Relaxed point defects in Zr10Sn5Bi3 (P-62m)

Each is one defect in a periodic cell, named by the atoms that it adds and removes. Nearby atoms may have rearranged, and its site needn't be the most stable one. Unless it was free, the lattice is the bulk crystal's, which may come from another functional.

One Zr vacancy (Bi9Sn15Zr29), relaxed in r2SCAN+rVV10:
53
Lattice="8.8529 0 -5.9669 -4.4264 7.6668 -5.9669 4.4264 7.6668 5.9669" pbc="T T T"
Sn 4.457 7.667 -10.469
Zr 1.997 7.667 -8.989
Zr 5.682 5.571 -8.95
Zr 5.682 9.762 -8.95
Sn 4.437 7.667 -7.447
Zr 7.594 2.145 -5.96
Sn 6.134 4.727 -5.962
Zr 3.191 5.495 -6.005
Sn 1.069 7.667 -5.998
Zr 6.909 7.667 -5.974
Zr 3.191 9.839 -6.005
Sn 6.134 10.606 -5.962
Zr 7.594 13.188 -5.96
Zr -1.887 7.667 -5.935
Zr 4.41 2.567 -4.501
Zr -0.007 5.073 -4.527
Zr 8.864 5.115 -4.5
Sn 4.234 7.667 -4.46
Zr 8.864 10.219 -4.5
Zr -0.007 10.261 -4.527
Zr 4.41 12.767 -4.501
Zr 1.246 2.13 -2.983
Bi 7.118 3.007 -2.994
Bi 2.675 4.79 -2.99
Zr 5.618 5.602 -2.994
Bi -0.738 7.667 -2.977
Bi 7.856 7.667 -2.998
Zr 5.618 9.732 -2.994
Bi 2.675 10.544 -2.99
Bi 7.118 12.326 -2.994
Zr 1.246 13.204 -2.983
Zr 10.826 7.667 -2.945
Zr 4.418 2.564 -1.481
Zr 8.86 5.113 -1.468
Sn 4.224 7.667 -1.537
Zr 8.86 10.22 -1.468
Zr 4.418 12.77 -1.481
Zr -0.012 5.07 -1.446
Zr -0.012 10.263 -1.446
Sn 1.709 2.936 0.004
Sn 6.123 4.736 -0.017
Zr 3.177 5.516 0.022
Sn 1.04 7.667 0.013
Zr 6.87 7.667 -0.043
Sn 9.841 7.667 0.011
Zr 3.177 9.818 0.022
Sn 6.123 10.598 -0.017
Sn 1.709 12.397 0.004
Sn 4.426 7.667 1.49
Bi 2.706 4.681 2.988
Bi 7.887 7.667 2.978
Bi 2.706 10.653 2.988
Sn 4.453 7.667 4.501

One Sn vacancy (Bi9Sn14Zr30), relaxed in r2SCAN+rVV10:
53
Lattice="8.8529 0 -5.9669 -4.4264 7.6668 -5.9669 4.4264 7.6668 5.9669" pbc="T T T"
Zr 5.605 5.625 -9.037
Zr 2.069 7.667 -9.037
Zr 5.605 9.708 -9.037
Sn 4.426 7.667 -7.488
Sn 6.144 4.692 -5.995
Zr 3.183 5.513 -5.957
Sn 0.991 7.667 -5.995
Zr 6.914 7.667 -5.957
Zr 3.183 9.821 -5.957
Sn 6.144 10.642 -5.995
Zr 7.657 2.071 -5.88
Zr -2.036 7.667 -5.88
Zr 7.657 13.263 -5.88
Zr 4.418 2.562 -4.504
Zr 0.009 5.107 -4.504
Zr 8.852 5.121 -4.504
Sn 4.426 7.667 -4.506
Zr 0.009 10.226 -4.504
Zr 8.852 10.212 -4.504
Zr 4.418 12.772 -4.504
Zr 1.216 2.106 -2.995
Bi 7.15 2.949 -2.979
Bi 2.701 4.678 -2.985
Zr 5.658 5.533 -3.002
Bi -1.021 7.667 -2.979
Zr 1.963 7.667 -3.002
Bi 7.878 7.667 -2.985
Zr 10.848 7.667 -2.995
Zr 5.658 9.801 -3.002
Bi 2.701 10.656 -2.985
Bi 7.15 12.385 -2.979
Zr 1.216 13.228 -2.995
Zr 4.427 2.562 -1.465
Zr 0.005 5.115 -1.465
Zr 8.847 5.114 -1.465
Sn 4.426 7.667 -1.471
Zr 0.005 10.219 -1.465
Zr 8.847 10.22 -1.465
Zr 4.427 12.772 -1.465
Sn 1.681 2.911 0
Sn 6.127 4.722 0.004
Zr 3.17 5.491 0.019
Sn 1.026 7.667 0.004
Zr 6.939 7.667 0.019
Sn 9.918 7.667 0
Zr 3.17 9.843 0.019
Sn 6.127 10.612 0.004
Sn 1.681 12.422 0
Sn 4.426 7.667 1.47
Bi 2.688 4.655 3.021
Bi 7.904 7.667 3.021
Bi 2.688 10.678 3.021
Sn 4.426 7.667 4.562

One Bi vacancy (Bi8Sn15Zr30), relaxed in r2SCAN+rVV10:
53
Lattice="8.8529 0 -5.9669 -4.4264 7.6668 -5.9669 4.4264 7.6668 5.9669" pbc="T T T"
Sn 4.434 7.667 -10.443
Zr 5.972 5.745 -8.957
Zr 5.972 9.589 -8.957
Zr 1.983 7.667 -8.937
Sn 4.443 7.667 -7.461
Zr 6.951 7.667 -6.093
Zr 7.633 2.134 -5.965
Zr 3.228 5.513 -5.999
Zr 3.228 9.82 -5.999
Zr 7.633 13.199 -5.965
Sn 6.15 4.717 -5.946
Sn 1.046 7.667 -5.871
Sn 6.15 10.616 -5.946
Zr -1.875 7.667 -5.818
Zr 4.441 2.557 -4.497
Zr 0.008 5.045 -4.543
Zr 8.891 5.104 -4.489
Sn 4.327 7.667 -4.464
Zr 8.891 10.229 -4.489
Zr 0.008 10.289 -4.543
Zr 4.441 12.777 -4.497
Zr 1.278 2.129 -3.006
Bi 7.214 2.977 -2.993
Bi 2.684 4.804 -2.997
Zr 5.64 5.564 -2.976
Zr -0.23 7.667 -2.988
Bi 7.865 7.667 -3.034
Zr 10.841 7.667 -2.997
Zr 5.64 9.77 -2.976
Bi 2.684 10.53 -2.997
Bi 7.214 12.357 -2.993
Zr 1.278 13.204 -3.006
Zr 4.448 2.572 -1.506
Zr 8.888 5.121 -1.468
Sn 4.286 7.667 -1.537
Zr 8.888 10.212 -1.468
Zr 4.448 12.761 -1.506
Zr -0.001 5.051 -1.43
Zr -0.001 10.283 -1.43
Sn 1.026 7.667 -0.104
Sn 1.735 2.937 -0.014
Sn 6.164 4.729 -0.024
Zr 3.211 5.524 0.014
Zr 6.91 7.667 -0.042
Sn 9.868 7.667 0.004
Zr 3.211 9.81 0.014
Sn 6.164 10.605 -0.024
Sn 1.735 12.396 -0.014
Sn 4.459 7.667 1.475
Bi 2.721 4.689 2.989
Bi 7.89 7.667 3.003
Bi 2.721 10.644 2.989
Sn 4.489 7.667 4.489
